Relaxed surfaces of ZnMnGeO4 (Pnma)

Miller indices refer to the conventional cell with roughly a = 10.9 Å, b = 6.3 Å, c = 5.0 Å. A slab's termination, or an adsorbate's site, needn't be the most stable one. Unless it was free, the lattice is the bulk crystal's, which may come from another functional.

A (100) slab with OH added as an adsorbate (4 Ge, 1 H, 4 Mn, 17 O and 4 Zn atoms, net moment 1 μB), relaxed in r2SCAN with the first 17 atoms held:
30
Lattice="4.9683 0 0 0 6.174 0 0 0 24.3375" pbc="T T F"
Mn 4.762 4.63 6.236
O 3.902 0.128 6.506
O 3.902 2.959 6.506
Ge 4.633 1.543 7.225
O 1.383 1.543 7.415
O 1.205 4.63 7.7
Zn 2.467 0.046 8.254
Zn 2.467 3.041 8.254
O 3.786 1.543 8.822
O 3.582 4.63 9.165
Ge 0.347 4.63 9.302
O 1.15 3.245 10.029
O 1.15 6.016 10.029
Mn 0.043 1.543 10.595
Mn 2.528 4.63 11.243
O 3.635 0.158 11.809
O 3.635 2.929 11.809
Ge 2.821 1.546 12.528
O 1.088 1.533 12.62
O 1.322 4.595 13.03
Zn 0.006 3.116 13.574
Zn 0.016 6.128 13.559
O 3.694 1.558 14.123
O 3.894 4.632 14.431
Ge 2.174 4.606 14.628
O 1.428 6.105 15.231
O 1.538 3.074 15.266
Mn 2.523 1.49 15.704
H 4.409 0.179 16.425
O 3.667 0.684 16.791

A (100) slab (4 Ge, 4 Mn, 16 O and 4 Zn atoms), relaxed in r2SCAN with the first 17 atoms held:
28
Lattice="4.9683 0 0 0 6.174 0 0 0 24.3375" pbc="T T F"
Mn 4.762 4.63 6.236
O 3.902 0.128 6.506
O 3.902 2.959 6.506
Ge 4.633 1.543 7.225
O 1.383 1.543 7.415
O 1.205 4.63 7.7
Zn 2.467 0.046 8.254
Zn 2.467 3.041 8.254
O 3.786 1.543 8.822
O 3.582 4.63 9.165
Ge 0.347 4.63 9.302
O 1.15 3.245 10.029
O 1.15 6.016 10.029
Mn 0.043 1.543 10.595
Mn 2.528 4.63 11.243
O 3.635 0.158 11.809
O 3.635 2.929 11.809
Ge 2.831 1.543 12.535
O 1.097 1.544 12.674
O 1.3 4.628 13.015
Zn 4.948 3.137 13.578
Zn 4.954 6.132 13.591
O 3.688 1.546 14.138
O 3.864 4.633 14.423
Ge 2.147 4.63 14.611
O 1.415 3.219 15.338
O 1.413 6.049 15.324
Mn 2.275 1.546 15.6

A (100) slab (4 Ge, 4 Mn, 16 O and 4 Zn atoms), relaxed in HSE06+D4 with the first 17 atoms held:
28
Lattice="4.9683 0 0 0 6.174 0 0 0 24.3375" pbc="T T F"
Mn 4.762 4.63 6.236
O 3.902 0.128 6.506
O 3.902 2.959 6.506
Ge 4.633 1.543 7.225
O 1.383 1.543 7.415
O 1.205 4.63 7.7
Zn 2.467 0.046 8.254
Zn 2.467 3.041 8.254
O 3.786 1.543 8.822
O 3.582 4.63 9.165
Ge 0.347 4.63 9.302
O 1.15 3.245 10.029
O 1.15 6.016 10.029
Mn 0.043 1.543 10.595
Mn 2.528 4.63 11.243
O 3.635 0.158 11.809
O 3.635 2.929 11.809
Ge 2.834 1.543 12.523
O 1.109 1.543 12.661
O 1.292 4.63 13.008
Zn 4.944 3.137 13.567
Zn 4.944 6.124 13.567
O 3.69 1.543 14.115
O 3.843 4.63 14.402
Ge 2.132 4.63 14.598
O 1.405 3.217 15.311
O 1.405 6.044 15.311
Mn 2.284 1.543 15.566

A (100) slab with OH added as an adsorbate (4 Ge, 1 H, 4 Mn, 17 O and 4 Zn atoms, net moment 1 μB), relaxed in HSE06+D4 with the first 17 atoms held:
30
Lattice="4.9683 0 0 0 6.174 0 0 0 24.3375" pbc="T T F"
Mn 4.762 4.63 6.236
O 3.902 0.128 6.506
O 3.902 2.959 6.506
Ge 4.633 1.543 7.225
O 1.383 1.543 7.415
O 1.205 4.63 7.7
Zn 2.467 0.046 8.254
Zn 2.467 3.041 8.254
O 3.786 1.543 8.822
O 3.582 4.63 9.165
Ge 0.347 4.63 9.302
O 1.15 3.245 10.029
O 1.15 6.016 10.029
Mn 0.043 1.543 10.595
Mn 2.528 4.63 11.243
O 3.635 0.158 11.809
O 3.635 2.929 11.809
Ge 2.825 1.545 12.515
O 1.099 1.533 12.608
O 1.319 4.595 13.023
Zn 0.017 6.125 13.542
Zn 0.003 3.121 13.554
O 3.692 1.559 14.101
O 3.886 4.633 14.405
Ge 2.172 4.608 14.608
O 1.55 3.075 15.242
O 1.438 6.102 15.213
Mn 2.527 1.494 15.672
H 4.411 0.2 16.416
O 3.668 0.707 16.761
